Relaxed crystal structures

KVAs (P4/nmm), relaxed in r2SCAN:
{"group": "P4/nmm", "origin": 2, "cell": {"a": 4.402, "c": 7.75}, "sites": [["K", "2c", 0.25, 0.25, 0.3538], ["V", "2a", 0.75, 0.25, 0], ["As", "2c", 0.25, 0.25, 0.8238]]}

NaTiAs (P4/nmm), relaxed in r2SCAN:
{"group": "P4/nmm", "origin": 2, "cell": {"a": 4.114, "c": 7.44}, "sites": [["Na", "2c", 0.25, 0.25, 0.3636], ["Ti", "2a", 0.75, 0.25, 0], ["As", "2c", 0.25, 0.25, 0.7751]]}
